Relaxed structures from a DFT study of these cases:
- tricarbonyl(trimethylenemethane)ruthenium adsorbed on a full inhibitor layer of 1-octanethiol (bound by OctSH → C8H17S* + ½ H2; 6.1 per nm²) on bare Cu(111)
- the reaction Ru(tmm)(CO)3 → Ru(tmm)(CO)2* + CO* (Ru(tmm)(CO)3 = tricarbonyl(trimethylenemethane)ruthenium) at a full inhibitor layer of 1-octanethiol (bound by OctSH → C8H17S* + ½ H2; 6.1 per nm²) on bare Cu(111)
- the reaction Ru(tmm)(CO)3 → Ru(CO)3* + tmm* (Ru(tmm)(CO)3 = tricarbonyl(trimethylenemethane)ruthenium) at a full inhibitor layer of 1-octanethiol (bound by OctSH → C8H17S* + ½ H2; 6.1 per nm²) on bare Cu(111)
- the reaction [C8H17S]* + Ru(tmm)(CO)3 → [C8H17S]Ru(tmm)(CO)2* + CO (Ru(tmm)(CO)3 = tricarbonyl(trimethylenemethane)ruthenium) at a full inhibitor layer of 1-octanethiol (bound by OctSH → C8H17S* + ½ H2; 6.1 per nm²) on bare Cu(111)
- tricarbonyl(trimethylenemethane)ruthenium adsorbed on a full inhibitor layer of 1-octanethiol (bound by OctSH → C8H17S* + ½ H2; 6.1 per nm²), less one molecule per cell, on bare Cu(111)
- the reaction Ru(tmm)(CO)3 → Ru(tmm)(CO)2* + CO* (Ru(tmm)(CO)3 = tricarbonyl(trimethylenemethane)ruthenium) at a full inhibitor layer of 1-octanethiol (bound by OctSH → C8H17S* + ½ H2; 6.1 per nm²), less one molecule per cell, on bare Cu(111)
- the reaction [C8H17S]* + Ru(tmm)(CO)3 → [C8H17S]Ru(tmm)(CO)2* + CO (Ru(tmm)(CO)3 = tricarbonyl(trimethylenemethane)ruthenium) at a full inhibitor layer of 1-octanethiol (bound by OctSH → C8H17S* + ½ H2; 6.1 per nm²), less one molecule per cell, on bare Cu(111)
- the reaction Ru(tmm)(CO)3 → Ru(CO)3* + tmm* (Ru(tmm)(CO)3 = tricarbonyl(trimethylenemethane)ruthenium) at a full inhibitor layer of 1-octanethiol (bound by OctSH → C8H17S* + ½ H2; 6.1 per nm²), less one molecule per cell, on bare Cu(111)

They can include metastable forms and reference structures, such as a clean host or a free molecule. Learned potentials proposed many of the starting structures, and made any amorphous part.

A slab (C64Cu108H136S8), relaxed in r2SCAN+rVV10 with the first 54 atoms held:
316
Lattice="13.0813 0 0 -6.5407 11.3288 0 0 0 32.5" pbc="T T F"
Cu 2.907 0 6
Cu 7.267 0 6
Cu 11.628 0 6
Cu 0.727 1.259 6
Cu 5.087 1.259 6
Cu 9.448 1.259 6
Cu -1.454 2.518 6
Cu 2.907 2.518 6
Cu 7.267 2.518 6
Cu 0.727 3.776 6
Cu 5.087 3.776 6
Cu 9.448 3.776 6
Cu -1.454 5.035 6
Cu 2.907 5.035 6
Cu 7.267 5.035 6
Cu -3.634 6.294 6
Cu 0.727 6.294 6
Cu 5.087 6.294 6
Cu -1.454 7.553 6
Cu 2.907 7.553 6
Cu 7.267 7.553 6
Cu -3.634 8.811 6
Cu 0.727 8.811 6
Cu 5.087 8.811 6
Cu -5.814 10.07 6
Cu -1.453 10.07 6
Cu 2.907 10.07 6
Cu 1.454 0 8.056
Cu 5.814 0 8.056
Cu 10.174 0 8.056
Cu -0.727 1.259 8.056
Cu 3.634 1.259 8.056
Cu 7.994 1.259 8.056
Cu 1.454 2.518 8.056
Cu 5.814 2.518 8.056
Cu 10.174 2.518 8.056
Cu -0.727 3.776 8.056
Cu 3.634 3.776 8.056
Cu 7.994 3.776 8.056
Cu -2.907 5.035 8.056
Cu 1.454 5.035 8.056
Cu 5.814 5.035 8.056
Cu -0.727 6.294 8.056
Cu 3.634 6.294 8.056
Cu 7.994 6.294 8.056
Cu -2.907 7.553 8.056
Cu 1.454 7.553 8.056
Cu 5.814 7.553 8.056
Cu -5.087 8.811 8.056
Cu -0.727 8.811 8.056
Cu 3.634 8.811 8.056
Cu -2.907 10.07 8.056
Cu 1.454 10.07 8.056
Cu 5.814 10.07 8.056
Cu 6.531 1.246 10.139
Cu 10.901 1.25 10.13
Cu 2.167 1.255 10.14
Cu -0.001 2.518 10.089
Cu 4.353 2.509 10.079
Cu 8.716 2.498 10.088
Cu 6.548 3.735 10.101
Cu -2.179 3.775 10.107
Cu 2.179 3.758 10.098
Cu -0.011 5.028 10.126
Cu 4.332 5.023 10.098
Cu 8.709 5.027 10.081
Cu -2.189 6.319 10.123
Cu 2.167 6.288 10.082
Cu 6.542 6.297 10.095
Cu -0.013 7.531 10.126
Cu 4.367 7.543 10.077
Cu 8.712 7.529 10.105
Cu -2.202 8.784 10.137
Cu 2.186 8.806 10.1
Cu 6.537 8.802 10.144
Cu -4.357 10.071 10.101
Cu -0.01 10.06 10.079
Cu 4.369 10.066 10.116
Cu -2.188 11.319 10.086
Cu 2.186 11.306 10.126
Cu 6.546 11.307 10.104
Cu 0.722 1.265 12.146
Cu 5.075 1.269 12.148
Cu 9.492 1.277 12.147
Cu 0.743 3.739 12.136
Cu 5.097 3.792 12.102
Cu 9.421 3.771 12.093
Cu 7.231 4.996 12.114
Cu -1.444 5.078 12.148
Cu 5.099 6.246 12.106
Cu 9.367 6.223 12.149
Cu 2.944 7.497 12.084
Cu 0.812 8.797 12.101
Cu -1.54 10.079 12.094
Cu 0.677 11.262 12.126
Cu -1.459 2.628 12.15
Cu 2.927 2.577 12.156
Cu 7.24 2.555 12.223
Cu 2.939 5.036 12.159
Cu 0.77 6.328 12.165
Cu 7.242 7.445 12.194
Cu -3.678 8.763 12.152
Cu 5.122 8.763 12.174
Cu -5.803 10.101 12.166
Cu 2.932 10.099 12.185
Cu -3.649 11.286 12.157
Cu 5.11 11.275 12.158
Cu -1.403 7.608 12.308
S 3.573 1.281 13.926
S 8.097 1.296 13.9
S 12.265 1.331 13.896
S 1.427 5.017 13.939
S -2.355 6.121 13.941
S 3.7 8.882 13.946
S -0.358 9.229 13.926
S 7.891 8.851 13.959
H 3.43 4.391 15.148
H 1.105 2.064 15.161
H 5.442 2.134 15.2
H 10.629 4.065 15.201
H 3.133 6.143 15.216
H 1.219 7.969 15.207
H -3.208 8.306 15.216
H 5.559 9.716 15.238
H -3.485 10.061 15.155
H 5.3 0.37 15.33
H 9.841 2.116 15.328
C 2.667 5.157 15.313
C -3.96 9.091 15.327
H 0.772 0.339 15.388
C 0.318 1.334 15.36
C 4.742 1.311 15.365
H -0.914 4.912 15.407
C -2.001 5.039 15.39
H -0.419 7.296 15.354
C 0.167 8.216 15.377
C 4.479 9.714 15.403
H 4.121 10.745 15.39
C 8.76 2.031 15.458
H 8.329 3.033 15.546
H 8.926 0.202 16.577
C -0.46 1.654 16.623
H 3.418 2.428 16.633
H -0.813 2.689 16.569
C 1.944 4.986 16.636
H 9.467 5.709 16.639
H 4.463 7.954 16.626
H 0.589 9.901 16.63
H 3.178 0.696 16.698
H 7.34 0.948 16.655
H 11.727 1.023 16.671
C 8.412 1.167 16.658
C 3.952 1.471 16.651
H 1.491 3.987 16.67
C -2.52 5.68 16.666
H 1.11 5.696 16.677
H -2.185 6.723 16.705
H 3.004 8.928 16.746
C -4.668 9.026 16.669
C -0.035 9.001 16.657
C 4.097 8.987 16.676
H -1.074 9.348 16.71
H -5.429 9.815 16.709
H 7.871 8.076 16.75
H -3.122 10.085 17.748
H 10.741 3.893 17.834
H 3.691 4.515 17.825
H 1.316 7.805 17.845
H 0.686 0.406 17.946
H 5.359 0.432 17.91
C 4.826 1.392 17.899
C 0.357 1.451 17.895
H 1.273 2.051 17.853
H 9.862 2.117 17.923
H 5.599 2.171 17.86
C -2.021 4.937 17.9
H -0.924 4.921 17.881
C 2.826 5.191 17.864
H 3.234 6.209 17.855
H -0.36 7.303 17.946
C 0.288 8.187 17.905
H -3.019 8.341 17.885
C -3.728 9.178 17.863
C 4.646 9.665 17.927
H 5.738 9.73 17.865
C 8.794 1.873 17.951
H 8.265 2.833 17.985
H 4.28 10.699 17.969
H 8.636 6.329 18.786
H 8.653 4.594 19
H -0.687 2.864 19.14
H 3.241 0.766 19.214
H 7.458 0.779 19.239
C 8.503 1.106 19.232
H 11.706 1.251 19.157
C 4.023 1.537 19.186
C -0.424 1.799 19.158
H 3.494 2.498 19.179
H 1.654 3.938 19.162
C 2.045 4.963 19.154
C -2.496 5.506 19.233
H 1.164 5.617 19.157
H 4.606 7.902 19.158
C 4.251 8.941 19.206
C 0.123 9.001 19.18
C -4.481 9.239 19.186
H -0.885 9.436 19.201
H 0.817 9.849 19.155
H -5.126 10.126 19.191
H 9.111 0.192 19.265
H 7.922 8.379 19.259
H 3.156 8.885 19.267
C 9.068 5.527 19.395
H -2.101 6.521 19.364
H -2.06 4.905 20.042
H 5.418 0.484 20.442
C 4.876 1.439 20.444
C 0.326 1.49 20.445
H 1.294 2.006 20.44
H 5.647 2.222 20.423
H 9.792 2.367 20.411
H 3.738 4.566 20.433
C 2.845 5.208 20.426
H 3.218 6.24 20.43
H 6.701 6.579 20.441
H 1.351 7.752 20.432
H -2.929 8.384 20.408
C -3.579 9.268 20.413
H 5.89 9.607 20.431
H -2.907 10.134 20.357
H 0.558 0.419 20.479
C 8.776 1.951 20.47
H 8.1 2.815 20.463
H 6.671 4.831 20.548
H -0.357 7.364 20.494
C 0.35 8.203 20.455
C 4.793 9.599 20.468
H 4.484 10.652 20.491
C 8.621 5.685 20.842
C 7.107 5.729 21.006
H 9.062 6.593 21.272
H 9.022 4.851 21.431
H 11.664 1.363 21.698
C 4.073 1.555 21.732
C -0.446 1.874 21.7
H 3.529 2.509 21.739
H -0.67 2.95 21.677
H 1.661 3.926 21.686
C 2.027 4.96 21.688
H 1.132 5.593 21.667
H 4.64 7.856 21.717
H 7.98 8.509 21.73
C 4.337 8.91 21.746
C 0.207 9.042 21.717
C -4.36 9.319 21.719
H -0.772 9.539 21.712
H 0.954 9.845 21.703
H 9.286 0.342 21.81
H 3.303 0.773 21.754
H 7.592 0.792 21.836
C 8.606 1.205 21.784
H 3.239 8.909 21.787
H -4.937 10.25 21.76
C 6.673 5.823 22.461
H 5.586 5.834 22.558
H 7.057 6.734 22.929
H -2.895 8.293 22.912
H -2.752 10.038 22.945
H 0.514 0.464 23
H 5.49 0.511 22.963
C 0.297 1.537 22.986
C 4.931 1.455 22.987
H 1.271 2.039 22.98
C 8.854 2.082 23.004
H 5.686 2.252 22.971
H 9.869 2.493 22.953
H 8.177 2.943 22.964
H 3.685 4.576 23
H 7.051 4.975 23.04
C 2.797 5.221 22.975
H 3.173 6.251 22.964
H -0.388 7.431 23.007
H 1.336 7.74 22.993
C 0.358 8.236 22.998
C -3.482 9.219 22.959
H 5.984 9.541 22.969
C 4.889 9.555 23.01
H 4.601 10.613 23.029
C -0.474 1.916 24.242
H -0.721 2.98 24.245
C 1.963 4.993 24.228
H 1.081 5.638 24.232
H 3.373 0.74 24.315
C 8.659 1.34 24.318
H 11.668 1.361 24.307
C 4.12 1.537 24.272
H 3.587 2.489 24.339
H 1.612 3.96 24.284
H 4.746 7.824 24.307
H 8.1 8.429 24.314
H 3.324 8.867 24.346
C 4.416 8.867 24.283
C 0.221 9.083 24.255
C -4.275 9.262 24.257
H -0.762 9.558 24.303
H 0.97 9.879 24.269
H -4.854 10.186 24.334
H 9.307 0.46 24.373
H 7.627 0.992 24.418
H 0.1 1.705 25.146
H 2.534 5.201 25.135
H -3.622 9.205 25.131
H 4.754 1.448 25.157
H 8.884 1.973 25.178
H 0.349 8.488 25.161
H 4.803 9.359 25.177

A slab (C71Cu108H142O3RuS8), relaxed in r2SCAN+rVV10 with the first 54 atoms held:
333
Lattice="13.0813 0 0 -6.5407 11.3288 0 0 0 35" pbc="T T F"
Cu 2.907 0 6
Cu 7.267 0 6
Cu 11.628 0 6
Cu 0.727 1.259 6
Cu 5.087 1.259 6
Cu 9.448 1.259 6
Cu -1.454 2.518 6
Cu 2.907 2.518 6
Cu 7.267 2.518 6
Cu 0.727 3.776 6
Cu 5.087 3.776 6
Cu 9.448 3.776 6
Cu -1.454 5.035 6
Cu 2.907 5.035 6
Cu 7.267 5.035 6
Cu -3.634 6.294 6
Cu 0.727 6.294 6
Cu 5.087 6.294 6
Cu -1.454 7.553 6
Cu 2.907 7.553 6
Cu 7.267 7.553 6
Cu -3.634 8.811 6
Cu 0.727 8.811 6
Cu 5.087 8.811 6
Cu -5.814 10.07 6
Cu -1.453 10.07 6
Cu 2.907 10.07 6
Cu 1.454 0 8.055
Cu 5.814 0 8.055
Cu 10.174 0 8.055
Cu -0.727 1.259 8.055
Cu 3.634 1.259 8.055
Cu 7.994 1.259 8.055
Cu 1.454 2.518 8.055
Cu 5.814 2.518 8.055
Cu 10.174 2.518 8.055
Cu -0.727 3.776 8.055
Cu 3.634 3.776 8.055
Cu 7.994 3.776 8.055
Cu -2.907 5.035 8.055
Cu 1.454 5.035 8.055
Cu 5.814 5.035 8.055
Cu -0.727 6.294 8.055
Cu 3.634 6.294 8.055
Cu 7.994 6.294 8.055
Cu -2.907 7.553 8.055
Cu 1.454 7.553 8.055
Cu 5.814 7.553 8.055
Cu -5.087 8.811 8.055
Cu -0.727 8.811 8.055
Cu 3.634 8.811 8.055
Cu -2.907 10.07 8.055
Cu 1.454 10.07 8.055
Cu 5.814 10.07 8.055
Cu 2.153 1.246 10.078
Cu 10.881 1.244 10.139
Cu 6.547 1.257 10.129
Cu -0.015 2.519 10.087
Cu 4.369 2.514 10.093
Cu 8.703 2.506 10.117
Cu 2.179 3.766 10.092
Cu 6.536 3.753 10.124
Cu 10.898 3.772 10.106
Cu 0.007 5.024 10.121
Cu 4.349 5.015 10.143
Cu 8.721 5.008 10.113
Cu -2.165 6.311 10.118
Cu 2.178 6.287 10.11
Cu 6.545 6.276 10.114
Cu -0.01 7.523 10.136
Cu 4.373 7.502 10.102
Cu 8.729 7.53 10.072
Cu 2.184 8.793 10.114
Cu 6.538 8.794 10.111
Cu -4.366 10.049 10.071
Cu -0.02 10.06 10.101
Cu 4.356 10.058 10.088
Cu -2.186 11.311 10.079
Cu 2.176 11.306 10.093
Cu 6.525 11.305 10.087
Cu -2.166 8.783 10.189
Cu 0.717 1.266 12.101
Cu 5.103 1.275 12.114
Cu 2.893 2.484 12.071
Cu 0.732 3.718 12.149
Cu -1.402 5.05 12.121
Cu 9.422 6.282 12.091
Cu 2.959 7.481 12.143
Cu 7.285 7.499 12.118
Cu -3.658 8.791 12.13
Cu 0.778 8.787 12.113
Cu 5.108 8.769 12.097
Cu 2.901 10.112 12.136
Cu 7.229 10.101 12.135
Cu -3.753 11.323 12.061
Cu 0.69 11.251 12.118
Cu 9.424 1.246 12.178
Cu -1.459 2.55 12.154
Cu 5.061 3.736 12.208
Cu 9.438 3.775 12.162
Cu 2.922 5.005 12.177
Cu 7.289 5.002 12.175
Cu 5.143 6.194 12.213
Cu 0.761 6.332 12.172
Cu -1.547 10.117 12.194
Cu 5.066 11.271 12.155
Cu 7.216 2.583 12.261
Cu -1.437 7.56 12.451
C 9.927 3.186 13.847
S 4.135 0.264 13.85
S 8.025 0.869 13.947
S -0.586 1.131 13.906
S 1.443 5.062 13.946
S -5.06 8.878 13.921
S 3.715 8.939 13.889
S -2.284 5.966 13.982
H 5.809 7.265 13.994
S -0.354 8.942 13.997
C 4.525 3.441 14.411
Ru 6.141 4.396 14.528
C 5.393 6.498 14.639
H 8.081 6.493 14.599
O 3.517 2.937 14.712
H 4.34 6.605 14.835
O 10.229 2.927 14.925
H 2.749 10.588 15.089
H 1.331 1.676 15.248
H 0.626 7.144 15.208
H -3.305 7.914 15.235
H 5.728 8.848 15.245
H -1.06 4.353 15.293
C 7.616 5.873 15.345
H -3.245 9.679 15.263
C 8.945 0.236 15.407
C 0.509 0.973 15.39
H 5.604 1.372 15.36
C 7.263 3.211 15.446
C 0.476 8.192 15.448
C -3.906 8.817 15.374
C 4.749 9.296 15.402
H 4.874 10.38 15.415
H -5.625 11.287 15.362
C 4.945 0.513 15.487
H 9.808 0.895 15.502
H 3.309 5.035 15.451
C -1.5 5.321 15.534
H 1.46 8.665 15.498
C 2.281 5.333 15.585
H -0.969 10.957 15.608
H -0.689 6.01 15.745
C 6.257 6.082 15.705
H 2.262 6.407 15.77
H 8.266 5.435 16.084
O 7.909 2.882 16.35
H 3.381 1.593 16.501
H 1.538 3.519 16.466
H 9.88 4.463 16.527
H 3.766 7.738 16.517
H -0.683 2.271 16.62
C 5.705 5.132 16.603
C 8.18 0.152 16.723
H 11.907 0.597 16.673
C 3.999 0.708 16.659
H 7.305 0.793 16.72
C -0.293 1.247 16.651
C 1.644 4.574 16.733
C -2.465 5.246 16.701
H -1.225 7.79 16.703
H 7.721 7.96 16.684
C -0.314 8.395 16.727
C -4.668 8.804 16.686
C 4.071 8.779 16.657
H -3.226 11.19 16.743
H 4.655 5.182 16.84
H -3.012 6.189 16.778
H 3.153 9.344 16.831
H -0.657 9.433 16.792
H -5.288 9.703 16.764
H 0.638 4.953 16.911
H 1.265 10.464 16.866
H 6.343 4.685 17.358
H 9.496 1.53 17.719
H -3.121 7.823 17.834
H 5.763 8.127 17.819
H 0.985 0.046 17.909
C 9.062 0.541 17.907
C 0.511 1.035 17.93
H 5.447 1.745 17.872
C -3.775 8.696 17.922
C 4.951 8.857 17.902
C 4.795 0.865 17.954
H 1.337 1.754 17.97
H 3.316 4.024 17.994
H -1.177 4.056 17.963
C 2.467 4.718 18.019
C -1.768 4.977 18.028
H 0.84 7.034 17.952
C 0.503 8.078 17.976
H 1.417 8.681 17.974
H -3.103 9.559 17.99
H 5.432 9.842 17.964
H 3.369 11.179 17.985
H 5.469 0.007 18.073
H 2.901 5.726 18.061
H -1.054 5.782 18.232
H 11.929 0.413 19.146
H 3.305 1.882 19.139
H 9.704 3.981 19.064
H 3.621 7.646 19.09
C 8.291 0.561 19.218
C 3.934 0.986 19.205
C -0.338 1.147 19.192
H 7.523 1.342 19.167
H -0.83 2.128 19.221
C -2.742 4.867 19.196
H 9.661 5.731 19.189
H 7.875 7.67 19.153
C -4.589 8.576 19.204
C 4.153 8.603 19.176
H -0.693 9.355 19.226
H 3.239 0.138 19.253
H 1.191 3.51 19.275
C 1.666 4.497 19.295
H 0.843 5.219 19.332
H -1.121 7.666 19.33
C -0.263 8.345 19.265
H -5.298 9.412 19.264
H 3.371 9.368 19.262
H 1.205 10.943 19.334
H 9.721 1.721 20.343
C 9.162 0.781 20.446
H -3.065 7.678 20.433
H 5.698 7.762 20.416
C 4.994 8.602 20.444
H -5.56 11.299 20.42
H 5.453 0.18 20.494
C 0.462 0.937 20.471
C 4.762 1.033 20.483
H 1.256 1.689 20.531
H 5.398 1.928 20.473
H -1.338 3.94 20.54
C -2.02 4.801 20.535
H 3.027 5.608 20.534
H 1.079 7.232 20.532
C 0.59 8.215 20.518
C -3.74 8.542 20.468
H 1.405 8.949 20.479
H -3.089 9.426 20.495
H 5.613 9.51 20.469
H 3.38 11.319 20.496
H 3.3 3.878 20.56
C 2.508 4.64 20.555
H -1.374 5.685 20.633
H 11.951 0.19 21.713
C 8.365 0.794 21.744
C -0.377 0.986 21.741
H 7.655 1.631 21.73
H 9.515 3.828 21.682
C 10.145 4.725 21.748
H 9.456 5.58 21.741
H 7.884 7.587 21.735
H 3.508 7.653 21.688
C -4.563 8.483 21.748
C 4.164 8.533 21.72
H 3.292 0.123 21.765
C 3.933 1.014 21.761
H -0.943 1.927 21.771
H 3.249 1.871 21.772
C 1.691 4.537 21.836
H 0.914 5.314 21.835
C -0.201 8.408 21.804
H -5.255 9.334 21.773
H -0.731 9.37 21.766
H 3.491 9.399 21.758
H 1.208 11.214 21.796
H 1.149 3.582 21.851
H -0.985 7.643 21.866
H 9.852 1.784 22.941
H 9.936 0.042 22.995
H 5.494 0.195 22.987
C 0.455 0.855 23.01
C 9.232 0.881 22.991
C 4.784 1.03 23.024
H 1.195 1.662 23.036
H 5.398 1.939 23.032
H -3.053 7.608 23
H 5.644 7.602 22.966
C -3.713 8.483 23.012
C 5.008 8.495 22.986
H 1.415 9.146 23.01
H 5.697 9.348 22.981
H -3.048 9.355 22.998
H -5.502 11.257 22.962
H -1.476 3.852 23.062
H 3.293 3.879 23.109
C -2.161 4.709 23.06
C 2.528 4.665 23.101
H -1.519 5.598 23.105
H 3.075 5.615 23.074
H 1.22 7.412 23.07
C 0.659 8.354 23.058
H 3.361 0.041 24.331
H 12.01 0.04 24.322
C -0.369 0.877 24.289
C 8.428 0.876 24.283
C 3.967 0.951 24.307
H 7.734 1.721 24.319
H 9.395 3.767 24.28
C 10.024 4.66 24.289
H 9.362 5.529 24.324
H 7.887 7.612 24.339
H 3.509 7.655 24.315
C -4.536 8.484 24.293
C -0.145 8.489 24.344
C 4.186 8.511 24.268
H 3.572 9.414 24.332
H -0.955 1.797 24.365
H 3.284 1.8 24.395
H 1.153 3.638 24.429
C 1.692 4.587 24.372
H 0.947 5.387 24.4
H -0.873 7.678 24.441
H -5.171 9.372 24.355
H -0.704 9.43 24.361
H 1.292 11.291 24.371
H 0.268 0.813 25.174
H 4.609 0.947 25.19
H 9.075 0.939 25.16
H -2.474 4.649 25.212
H -3.898 8.468 25.179
H 0.499 8.467 25.225
H 4.826 8.481 25.152
H 2.309 4.675 25.269
